Relaxed surfaces of BaAl3 (Cmcm)

Miller indices refer to the conventional cell with roughly a = 4.7 Å, b = 19.4 Å, c = 4.6 Å. A slab's termination, or an adsorbate's site, needn't be the most stable one. Unless it was free, the lattice is the bulk crystal's, which may come from another functional.

A (110) slab (18 Al and 6 Ba atoms), relaxed in r2SCAN:
24
Lattice="4.6177 0 0 0 9.9467 0 0 0 28.5143" pbc="T T F"
Ba 1.154 7.661 7.896
Al 3.463 5.197 8.755
Al 1.154 3.847 8.936
Al 1.154 1.147 9.293
Al 3.463 9.872 9.553
Al 3.463 7.286 10.457
Al 1.154 5.766 10.887
Ba 3.463 3.034 11.467
Ba 1.154 9.061 12.39
Al 3.463 6.377 13.102
Al 1.154 4.914 13.496
Al 1.154 2.275 14.118
Al 3.463 1.065 14.396
Al 3.463 8.373 15.018
Al 1.154 6.91 15.412
Ba 3.463 4.226 16.125
Ba 1.154 0.307 17.047
Al 3.463 7.521 17.627
Al 1.154 6.001 18.058
Al 1.154 3.415 18.961
Al 3.463 2.193 19.222
Al 3.463 9.44 19.578
Al 1.154 8.09 19.759
Ba 3.463 5.626 20.618

A (100) slab (30 Al and 10 Ba atoms), relaxed in r2SCAN:
40
Lattice="4.6177 0 0 0 19.3288 0 0 0 25.2128" pbc="T T F"
Al 1.154 9.008 7.743
Al 3.463 10.32 7.743
Ba 1.154 2.404 7.842
Ba 3.463 16.924 7.842
Al 1.154 6.292 7.958
Al 3.463 13.036 7.958
Al 3.463 4.944 8.086
Al 1.154 14.385 8.086
Al 3.463 0.619 9.973
Al 1.154 18.709 9.973
Ba 3.463 7.679 10.2
Ba 1.154 11.65 10.2
Al 3.463 3.318 10.254
Al 1.154 4.876 10.316
Al 3.463 14.452 10.316
Al 1.154 16.01 10.254
Ba 1.154 1.997 12.606
Al 3.463 4.787 12.606
Al 1.154 6.323 12.606
Al 1.154 9.041 12.606
Al 3.463 10.288 12.606
Al 3.463 13.006 12.606
Al 1.154 14.542 12.606
Ba 3.463 17.331 12.606
Al 1.154 4.876 14.897
Al 3.463 14.452 14.897
Al 3.463 3.318 14.958
Ba 3.463 7.679 15.013
Ba 1.154 11.65 15.013
Al 1.154 16.01 14.958
Al 3.463 0.619 15.24
Al 1.154 18.709 15.24
Al 3.463 4.944 17.126
Al 1.154 14.385 17.126
Al 1.154 6.292 17.255
Al 3.463 13.036 17.255
Ba 1.154 2.404 17.371
Ba 3.463 16.924 17.371
Al 1.154 9.008 17.469
Al 3.463 10.32 17.469

A (131) slab (24 Al and 8 Ba atoms), relaxed in r2SCAN with the first 16 atoms held:
32
Lattice="6.5935 0 0 1.5544 10.8557 0 0 0 26.1871" pbc="T T F"
Al 2.551 3.745 10.834
Al 4.168 8.03 11.175
Ba 5.848 4.838 11.393
Al 0.934 1.671 11.624
Al 4.231 1.679 11.628
Ba 7.465 9.367 11.859
Al 2.551 6.175 12.077
Al 4.168 10.46 12.418
Al 5.91 2.244 13.769
Al 7.527 6.529 14.11
Ba 2.614 3.337 14.328
Al 0.997 0.177 14.563
Al 4.293 0.17 14.559
Ba 4.231 7.866 14.794
Al 5.91 4.674 15.012
Al 7.527 8.959 15.353
Al 5.862 4.914 8.124
Ba 2.534 6.176 8.211
Al 7.589 9.303 8.505
Ba 4.189 10.685 8.724
Al 1.067 2.988 8.754
Al 4.093 2.995 8.787
Al 5.86 7.452 9.124
Al 5.895 1.045 9.366
Al 2.629 0.803 16.821
Al 4.218 5.252 17.063
Al 2.418 9.716 17.433
Al 5.985 9.709 17.4
Ba 5.89 2.019 17.463
Al 2.489 3.401 17.682
Ba 0.951 6.528 17.976
Al 4.216 7.79 18.063

A (010) slab (24 Al and 8 Ba atoms), relaxed in r2SCAN with the first 14 atoms held:
32
Lattice="4.6177 0 0 0 9.4128 0 0 0 33.6272" pbc="T T F"
Ba 1.154 2.353 13.32
Ba 1.154 7.06 13.32
Al 3.463 0 14.822
Al 3.463 4.706 14.822
Al 1.154 0 16.063
Al 1.154 4.706 16.063
Ba 3.463 2.353 17.564
Ba 3.463 7.06 17.564
Al 1.154 0 18.792
Al 1.154 4.706 18.792
Al 3.463 0 20.279
Al 1.154 2.353 20.27
Al 3.463 4.706 20.279
Al 1.154 7.06 20.27
Ba 3.463 0 7.995
Ba 3.463 4.706 7.99
Al 1.154 2.354 9.115
Al 1.154 7.059 9.115
Al 1.154 0 10.631
Al 3.463 2.356 10.642
Al 1.154 4.706 10.63
Al 3.463 7.057 10.642
Al 3.463 0 12.102
Al 3.463 4.706 12.105
Al 3.463 2.383 21.797
Al 3.463 7.03 21.797
Ba 1.154 0 22.584
Ba 1.154 4.706 23.342
Al 3.463 1.648 24.564
Al 3.463 7.765 24.564
Al 1.154 1.297 25.747
Al 1.154 8.115 25.747
